Relaxed structures: Im-3m W(110) on F-43m AlAs(110)

6 cells of W(110) on 2 of AlAs(110), with [1-1-1] along [001]; the film is strained by +3.6% and +3.6% in the plane and −2.6% along its normal. The learned potential PET-MAD placed the film on the substrate, for up to three pairs of terminations. DFT then relaxed up to 6 Å on each side of the interface, with the rest of the substrate held and the rest of the film rigid, and the same atoms of each slab alone.

The interface (Al18As18W36), relaxed in r2SCAN+rVV10:
72
Lattice="0 5.6672 0 -8.0146 0 0 0 0 43.2" pbc="T T F"
As -6.015 4.08 7.043
As -2.008 4.08 7.043
Al -4.011 5.238 7.722
Al -0.003 5.238 7.722
Al -6.01 2.849 9.165
Al -2.003 2.849 9.165
As -4.008 1.425 9.278
As -0.001 1.425 9.278
As -6.01 4.222 11.241
As -2.003 4.222 11.241
Al -8.013 5.653 11.281
Al -4.006 5.653 11.281
As -4.007 1.417 13.264
As 0 1.417 13.264
Al -6.011 2.834 13.264
Al -2.004 2.834 13.264
Al -4.007 0 15.268
Al 0 0 15.268
As -6.011 4.25 15.268
As -2.004 4.25 15.268
As -4.007 1.417 17.271
As 0 1.417 17.271
Al -6.011 2.834 17.271
Al -2.004 2.834 17.271
As -6 4.313 19.235
Al -3.981 0.014 19.278
As -2.041 4.213 19.303
Al -0.048 5.634 19.255
As -0.022 1.52 21.132
Al -5.948 2.784 21.106
As -4.003 1.315 21.353
Al -2.044 2.897 21.404
Al -5.064 0.373 23.436
As -5.633 3.551 23.422
As -1.948 4.295 23.449
Al -7.907 1.019 23.47
W -3.791 3.968 25.285
W -1.171 0.084 25.435
W -6.415 2.068 25.371
W -1.128 2.831 25.388
W -6.52 4.933 25.417
W -3.703 1.176 25.484
W -5.116 0.154 27.531
W -5.129 3.003 27.54
W -7.796 3.914 27.531
W -7.797 1.085 27.577
W -2.452 2.061 27.569
W -2.459 4.856 27.558
W -1.124 0.147 29.718
W -3.795 1.091 29.733
W -6.455 2.035 29.713
W -1.117 2.985 29.733
W -3.798 3.932 29.722
W -6.464 4.866 29.719
W -5.124 0.152 31.896
W -7.795 1.096 31.896
W -2.452 2.041 31.896
W -5.124 2.985 31.896
W -7.795 3.93 31.896
W -2.452 4.874 31.896
W -1.113 0.152 34.077
W -3.784 1.096 34.077
W -6.456 2.041 34.077
W -1.113 2.985 34.077
W -3.784 3.93 34.077
W -6.456 4.875 34.077
W -5.117 0.151 36.156
W -7.788 1.095 36.156
W -2.445 2.04 36.156
W -5.117 2.984 36.156
W -7.788 3.929 36.156
W -2.445 4.873 36.156

The strained slab of Im-3m W(110) alone (W36), relaxed in r2SCAN+rVV10:
36
Lattice="0 5.6672 0 -8.0146 0 0 0 0 24" pbc="T T F"
W -1.133 0.164 6.658
W -3.805 1.109 6.658
W -6.476 2.053 6.658
W -1.133 2.998 6.658
W -3.805 3.942 6.658
W -6.476 4.887 6.658
W -5.14 0.163 8.725
W -7.812 1.108 8.725
W -2.469 2.052 8.725
W -5.14 2.997 8.725
W -7.812 3.941 8.725
W -2.469 4.886 8.725
W -1.133 0.163 10.927
W -3.805 1.108 10.927
W -6.476 2.052 10.927
W -1.133 2.997 10.927
W -3.805 3.941 10.927
W -6.476 4.886 10.927
W -5.141 0.163 13.088
W -7.813 1.108 13.088
W -2.47 2.052 13.088
W -5.141 2.997 13.088
W -7.813 3.942 13.088
W -2.47 4.886 13.088
W -1.13 0.164 15.269
W -3.802 1.108 15.269
W -6.473 2.053 15.269
W -1.13 2.997 15.269
W -3.802 3.942 15.269
W -6.473 4.886 15.269
W -5.135 0.162 17.349
W -7.806 1.107 17.349
W -2.463 2.051 17.349
W -5.135 2.996 17.349
W -7.806 3.941 17.349
W -2.463 4.885 17.349
